Relaxed crystal structures

NiVTeS3 (P4mm), relaxed in r2SCAN+rVV10:
{"group": "P4mm", "cell": {"a": 3.122, "c": 11.161}, "sites": [["Ni", "1a", 0, 0, 0], ["V", "1a", 0, 0, 0.3712], ["Te", "1a", 0, 0, 0.7709], ["S", "1b", 0.5, 0.5, 0.0521], ["S", "1b", 0.5, 0.5, 0.2543], ["S", "1b", 0.5, 0.5, 0.4851]]}

NiVTeS3 (P3m1), relaxed in r2SCAN+rVV10:
{"group": "P3m1", "cell": {"a": 3.408, "c": 11.1}, "sites": [["V", "1a", 0, 0, 0], ["Ni", "1a", 0, 0, 0.4564], ["S", "1b", "1/3", "2/3", 0.1225], ["S", "1c", "2/3", "1/3", 0.8774], ["S", "1c", "2/3", "1/3", 0.3582], ["Te", "1b", "1/3", "2/3", 0.5996]]}

NiVTeS3 (P-1), relaxed in r2SCAN+rVV10:
{"group": "P-1", "cell": {"a": 6.941, "b": 8.574, "c": 8.841, "alpha": 85.51, "beta": 67.01, "gamma": 66.83}, "sites": [["Ni", "2i", 0.1233, 0.1446, 0.3546], ["Ni", "2i", 0.3746, 0.8554, 0.648], ["V", "2i", 0.1754, 0.6125, 0.8707], ["V", "2i", 0.3831, 0.3881, 0.1048], ["Te", "2i", 0.2492, 0.8342, 0.4215], ["Te", "2i", 0.2519, 0.1693, 0.5776], ["S", "2i", 0, 0.4242, 0.3084], ["S", "2i", 0.0128, 0.9004, 0.8269], ["S", "2i", 0.2378, 0.3321, 0.9244], ["S", "2i", 0.2452, 0.6837, 0.0876], ["S", "2i", 0.4768, 0.4364, 0.3297], ["S", "2i", 0.4818, 0.101, 0.1752]]}

NiVTeS3 (P3), relaxed in r2SCAN+rVV10:
{"group": "P3", "cell": {"a": 6.614, "c": 38.766}, "sites": [["Ni", "1a", 0, 0, 0], ["V", "3d", 0.495, -0.0037, 0.0009], ["S", "3d", 0.1631, 0.3241, 0.035], ["S", "1c", "2/3", "1/3", 0.0368], ["S", "3d", 0.3261, 0.165, 0.9657], ["S", "1b", "1/3", "2/3", 0.9637], ["Ni", "1a", 0, 0, 0.1438], ["V", "3d", 0.5001, -0.0001, 0.144], ["S", "3d", 0.1627, 0.3255, 0.1784], ["S", "1c", "2/3", "1/3", 0.1805], ["S", "3d", 0.3258, 0.1628, 0.1093], ["S", "1b", "1/3", "2/3", 0.1073], ["Ni", "1a", 0, 0, 0.2876], ["V", "3d", 0.5001, 0, 0.2876], ["S", "3d", 0.1628, 0.3257, 0.3222], ["S", "1c", "2/3", "1/3", 0.3243], ["S", "3d", 0.3257, 0.1628, 0.2531], ["S", "1b", "1/3", "2/3", 0.251], ["Ni", "1a", 0, 0, 0.4318], ["V", "3d", 0.4994, 0.0006, 0.4311], ["S", "3d", 0.1639, 0.3265, 0.4663], ["S", "1c", "2/3", "1/3", 0.467], ["S", "3d", 0.3241, 0.1623, 0.3968], ["S", "1b", "1/3", "2/3", 0.3947], ["V", "1a", 0, 0, 0.5692], ["Ni", "3d", 0.5062, 0.9878, 0.5709], ["S", "3d", 0.1578, 0.3438, 0.6043], ["Te", "1c", "2/3", "1/3", 0.6119], ["S", "3d", 0.3456, 0.1613, 0.5396], ["S", "1b", "1/3", "2/3", 0.5371], ["Te", "3d", 0.6654, 0.0047, 0.6813], ["Ni", "1a", 0, 0, 0.7142], ["Ni", "1b", "1/3", "2/3", 0.7147], ["Ni", "1c", "2/3", "1/3", 0.7166], ["Te", "3d", 0.3306, -0.0028, 0.7486], ["Te", "3d", 0.6683, 0.0017, 0.8217], ["Ni", "1a", 0, 0, 0.8557], ["Ni", "1b", "1/3", "2/3", 0.8535], ["Ni", "1c", "2/3", "1/3", 0.8552], ["Te", "3d", 0.3345, -0.0044, 0.8885]]}

NiVTeS3 (P2/m), relaxed in r2SCAN+rVV10:
{"group": "P2/m", "cell": {"a": 17.932, "b": 3.226, "c": 18.154, "beta": 117.97}, "sites": [["Ni", "2m", 0.0322, 0, 0.1801], ["Ni", "2m", 0.2766, 0, 0.8424], ["Ni", "2n", 0.2452, 0.5, 0.6433], ["Ni", "2n", 0.4053, 0.5, 0.3002], ["V", "2m", 0.1841, 0, 0.4929], ["V", "2m", 0.3758, 0, 0.1671], ["V", "2n", 0.1025, 0.5, 0.3175], ["V", "2n", 0.3273, 0.5, 0.9954], ["Te", "2m", 0.0627, 0, 0.9759], ["Te", "2m", 0.3486, 0, 0.7504], ["Te", "2n", 0.1743, 0.5, 0.7346], ["Te", "2n", 0.4146, 0.5, 0.4451], ["S", "2m", 0.0482, 0, 0.3749], ["S", "2m", 0.2114, 0, 0.3773], ["S", "2m", 0.221, 0, 0.9268], ["S", "2m", 0.3114, 0, 0.2516], ["S", "2m", 0.3976, 0, 0.9565], ["S", "2m", 0.4896, 0, 0.302], ["S", "2n", 0.0334, 0.5, 0.7925], ["S", "2n", 0.1192, 0.5, 0.5381], ["S", "2n", 0.1225, 0.5, 0.1998], ["S", "2n", 0.2721, 0.5, 0.0904], ["S", "2n", 0.2924, 0.5, 0.5518], ["S", "2n", 0.4483, 0.5, 0.1288]]}
